Relaxed structures: F-43m CdS(100) on Pm-3m KMnF3(100)

2 cells of CdS(100) on 1 of KMnF3(100), with [001] along [011]; the film is strained by +0.2% and +0.2% in the plane and −0.3% along its normal. The learned potential PET-MAD placed the film on the substrate, for up to three pairs of terminations. DFT then relaxed up to 6 Å on each side of the interface, with the rest of the substrate held and the rest of the film rigid, and the same atoms of each slab alone.

The interface (16 Cd, 30 F, 10 K, 10 Mn and 16 S atoms), relaxed in r2SCAN+rVV10:
82
Lattice="5.8731 0 0 0 5.8731 0 0 0 56" pbc="T T F"
F 5.864 0.002 7.445
F 2.938 2.936 7.447
K 2.943 0.005 7.658
K 0 2.938 7.66
F 1.47 1.468 9.449
Mn 2.935 2.936 9.393
F 1.469 4.408 9.446
F 4.406 4.405 9.449
Mn 5.872 5.872 9.392
F 4.404 1.468 9.452
F 0.002 0 11.383
K 2.934 0.001 11.436
F 2.935 2.936 11.385
K 5.871 2.937 11.438
Mn 0 0 13.359
F 1.468 1.468 13.359
F 4.405 1.468 13.359
Mn 2.937 2.937 13.359
F 1.468 4.405 13.359
F 4.405 4.405 13.359
F 0 0 15.435
K 2.937 0 15.435
K 0 2.937 15.435
F 2.937 2.937 15.435
Mn 0 0 17.512
F 1.468 1.468 17.512
F 4.405 1.468 17.512
Mn 2.937 2.937 17.512
F 1.468 4.405 17.512
F 4.405 4.405 17.512
F 0 0 19.588
K 2.937 0 19.588
K 0 2.937 19.588
F 2.937 2.937 19.588
F 4.42 1.483 21.572
F 4.39 4.414 21.641
F 1.474 1.456 21.656
Mn 2.936 2.936 21.671
F 1.459 4.397 21.69
Mn 5.87 5.872 21.669
K 2.995 0.06 23.595
K 5.842 2.908 23.608
F 3.014 2.797 23.747
F 5.721 0.058 23.753
F 1.675 4.607 25.357
F 4.092 1.17 25.8
F 1.017 1.829 25.801
Mn 2.791 2.96 25.823
F 4.776 3.948 25.818
Mn 0.027 5.725 25.824
Cd 5.167 2.236 27.546
S 0.398 0.154 28.323
S 3.082 3.338 28.325
Cd 1.81 1.73 29.794
Cd 4.654 4.758 29.787
S 0.243 3.192 31.216
S 3.191 0.263 31.288
Cd 4.653 1.729 32.705
Cd 1.717 4.665 32.705
S 0.248 0.261 34.166
S 3.185 3.197 34.166
Cd 1.717 1.729 35.628
Cd 4.653 4.665 35.628
S 3.185 0.261 37.09
S 0.248 3.197 37.09
Cd 4.653 1.729 38.551
Cd 1.717 4.665 38.551
S 0.248 0.261 40.013
S 3.185 3.197 40.013
Cd 1.717 1.729 41.474
Cd 4.653 4.665 41.474
S 3.185 0.261 42.936
S 0.248 3.197 42.936
Cd 4.653 1.729 44.398
Cd 1.717 4.665 44.398
S 0.26 0.254 45.843
S 3.179 3.208 45.842
Cd 1.714 1.737 47.323
Cd 4.652 4.669 47.324
S 3.366 0.448 48.804
S 0.077 3.031 48.812
Cd 1.722 4.676 49.007

The strained slab of F-43m CdS(100) alone (16 Cd and 16 S atoms), relaxed in r2SCAN+rVV10:
32
Lattice="5.8731 0 0 0 5.8731 0 0 0 34.56" pbc="T T F"
Cd 4.585 1.67 6.827
S 0.359 0.027 7.016
S 2.945 3.318 7.023
Cd 1.65 1.671 8.503
Cd 4.59 4.61 8.507
S 3.13 0.216 9.986
S 0.177 3.134 9.985
Cd 4.589 1.676 11.431
Cd 1.652 4.613 11.431
S 0.184 0.208 12.892
S 3.121 3.145 12.892
Cd 1.652 1.676 14.354
Cd 4.589 4.613 14.354
S 3.121 0.208 15.816
S 0.184 3.145 15.816
Cd 4.589 1.676 17.277
Cd 1.652 4.613 17.277
S 0.184 0.208 18.739
S 3.121 3.145 18.739
Cd 1.652 1.676 20.2
Cd 4.589 4.613 20.2
S 3.121 0.208 21.662
S 0.184 3.145 21.662
Cd 4.589 1.676 23.124
Cd 1.652 4.613 23.124
S 0.195 0.201 24.569
S 3.114 3.156 24.568
Cd 1.65 1.684 26.049
Cd 4.588 4.616 26.05
S 3.301 0.395 27.53
S 0.013 2.979 27.538
Cd 1.658 4.624 27.733

The interface (16 Cd, 30 F, 10 K, 10 Mn and 16 S atoms), relaxed in r2SCAN+rVV10:
82
Lattice="5.8731 0 0 0 5.8731 0 0 0 56" pbc="T T F"
F 1.468 1.473 7.202
F 4.406 1.469 7.201
F 1.464 4.411 7.202
F 4.401 4.406 7.201
Mn 5.871 0.001 7.254
Mn 2.934 2.937 7.253
K 2.941 0.003 9.141
K 0 2.944 9.144
F 5.87 0 9.212
F 2.935 2.936 9.212
Mn 5.872 -0.001 11.187
F 1.467 1.47 11.183
F 4.403 1.468 11.183
Mn 2.934 2.935 11.187
F 1.468 4.409 11.182
F 4.407 4.403 11.183
F 0 0 13.154
K 2.937 0 13.154
K 0 2.937 13.154
F 2.937 2.937 13.154
Mn 0 0 15.231
F 1.468 1.468 15.231
F 4.405 1.468 15.231
Mn 2.937 2.937 15.231
F 1.468 4.405 15.231
F 4.405 4.405 15.231
F 0 0 17.307
K 2.937 0 17.307
K 0 2.937 17.307
F 2.937 2.937 17.307
Mn 0 0 19.384
F 1.468 1.468 19.384
F 4.405 1.468 19.384
Mn 2.937 2.937 19.384
F 1.468 4.405 19.384
F 4.405 4.405 19.384
F 0.03 0.031 21.436
K 2.934 0.005 21.387
K 0.006 2.933 21.387
F 2.9 2.894 21.42
F 4.395 4.393 23.334
F 4.418 1.499 23.426
F 1.501 4.414 23.419
F 1.483 1.479 23.503
Mn 2.949 2.945 23.472
Mn 5.872 5.868 23.499
K 2.987 0.063 25.321
K 0.069 2.985 25.321
F 5.706 5.697 25.48
F 2.948 2.948 25.582
Cd 3.286 3.28 27.818
S 5.019 1.709 28.187
S 1.716 5.013 28.189
Cd 3.37 0.4 29.669
Cd 0.408 3.361 29.669
S 1.918 1.911 31.115
S 4.838 4.829 31.134
Cd 0.441 0.433 32.574
Cd 3.377 3.37 32.574
S 4.846 1.901 34.036
S 1.909 4.838 34.036
Cd 3.377 0.433 35.498
Cd 0.441 3.37 35.498
S 1.909 1.901 36.959
S 4.846 4.838 36.959
Cd 0.441 0.433 38.421
Cd 3.377 3.37 38.421
S 4.846 1.901 39.883
S 1.909 4.838 39.883
Cd 3.377 0.433 41.344
Cd 0.441 3.37 41.344
S 1.909 1.901 42.806
S 4.846 4.838 42.806
Cd 0.441 0.433 44.267
Cd 3.377 3.37 44.267
S 4.857 1.895 45.713
S 1.903 4.849 45.712
Cd 3.377 0.437 47.194
Cd 0.438 3.378 47.193
S 2.09 2.089 48.674
S 4.674 4.672 48.681
Cd 0.447 0.444 48.877

The interface (16 Cd, 30 F, 10 K, 10 Mn and 16 S atoms), relaxed in r2SCAN+rVV10:
82
Lattice="5.8731 0 0 0 5.8731 0 0 0 57.6" pbc="T T F"
F 5.864 0.002 6.936
F 2.938 2.936 6.938
K 2.943 0.005 7.149
K 0 2.938 7.151
F 1.47 1.468 8.941
F 4.404 1.468 8.943
Mn 2.935 2.936 8.884
F 1.469 4.408 8.937
F 4.406 4.405 8.941
Mn 5.872 5.872 8.883
F 0.002 0 10.874
K 2.934 0.001 10.927
F 2.935 2.936 10.877
K 5.871 2.937 10.929
Mn 0 0 12.85
F 1.468 1.468 12.85
F 4.405 1.468 12.85
Mn 2.937 2.937 12.85
F 1.468 4.405 12.85
F 4.405 4.405 12.85
F 0 0 14.927
K 2.937 0 14.927
K 0 2.937 14.927
F 2.937 2.937 14.927
Mn 0 0 17.003
F 1.468 1.468 17.003
F 4.405 1.468 17.003
Mn 2.937 2.937 17.003
F 1.468 4.405 17.003
F 4.405 4.405 17.003
F 0 0 19.08
K 2.937 0 19.08
K 0 2.937 19.08
F 2.937 2.937 19.08
F 1.469 4.397 20.972
F 1.475 1.459 21.084
F 4.411 1.465 21.15
Mn 2.938 2.933 21.108
F 4.408 4.402 21.079
Mn 0.009 5.861 21.128
F 2.792 3.085 23.105
K 0.047 2.939 23.187
F 0.153 5.712 23.155
K 2.929 5.822 23.184
F 4.396 1.467 24.728
F 1.55 1.438 25.107
Mn 2.977 2.893 25.123
F 4.441 4.311 25.119
Mn 0.034 5.836 25.203
F 1.529 4.35 25.3
S 5.269 0.6 27.46
Cd 1.413 0.987 28.718
Cd 4.88 4.453 28.71
S 0.18 2.826 30.126
S 3.041 5.681 30.125
Cd 4.462 1.401 31.543
Cd 1.542 4.322 31.633
S 3.007 2.854 33.034
S 0.071 5.791 33.034
Cd 1.539 1.386 34.495
Cd 4.475 4.322 34.495
S 0.071 2.854 35.957
S 3.007 5.791 35.957
Cd 4.475 1.386 37.419
Cd 1.539 4.322 37.419
S 3.007 2.854 38.88
S 0.071 5.791 38.88
Cd 1.539 1.386 40.342
Cd 4.475 4.322 40.342
S 0.071 2.854 41.804
S 3.007 5.791 41.804
Cd 4.475 1.386 43.265
Cd 1.539 4.322 43.265
S 3.007 2.854 44.727
S 0.071 5.791 44.727
Cd 1.521 1.371 46.185
Cd 4.482 4.339 46.173
S 0.079 2.877 47.643
S 3.027 5.806 47.648
Cd 4.175 1.754 49.049
Cd 1.897 4.026 49.044
S 2.898 2.756 50.791

The strained slab of F-43m CdS(100) alone (16 Cd and 16 S atoms), relaxed in r2SCAN+rVV10:
32
Lattice="5.8731 0 0 0 5.8731 0 0 0 38.4" pbc="T T F"
S 5.85 0.006 7.289
Cd 1.247 1.005 9.036
Cd 4.848 4.603 9.03
S 0.096 2.825 10.435
S 3.027 5.751 10.434
Cd 4.467 1.382 11.897
Cd 1.56 4.288 11.907
S 3.016 2.836 13.354
S 0.08 5.773 13.354
Cd 1.548 1.368 14.815
Cd 4.484 4.304 14.815
S 0.08 2.836 16.277
S 3.016 5.773 16.277
Cd 4.484 1.368 17.739
Cd 1.548 4.304 17.739
S 3.016 2.836 19.2
S 0.08 5.773 19.2
Cd 1.548 1.368 20.662
Cd 4.484 4.304 20.662
S 0.08 2.836 22.123
S 3.016 5.773 22.123
Cd 4.484 1.368 23.585
Cd 1.548 4.304 23.585
S 3.016 2.836 25.047
S 0.08 5.773 25.047
Cd 1.53 1.353 26.505
Cd 4.492 4.322 26.493
S 0.088 2.859 27.963
S 3.036 5.788 27.968
Cd 4.184 1.737 29.369
Cd 1.906 4.008 29.364
S 2.907 2.738 31.111
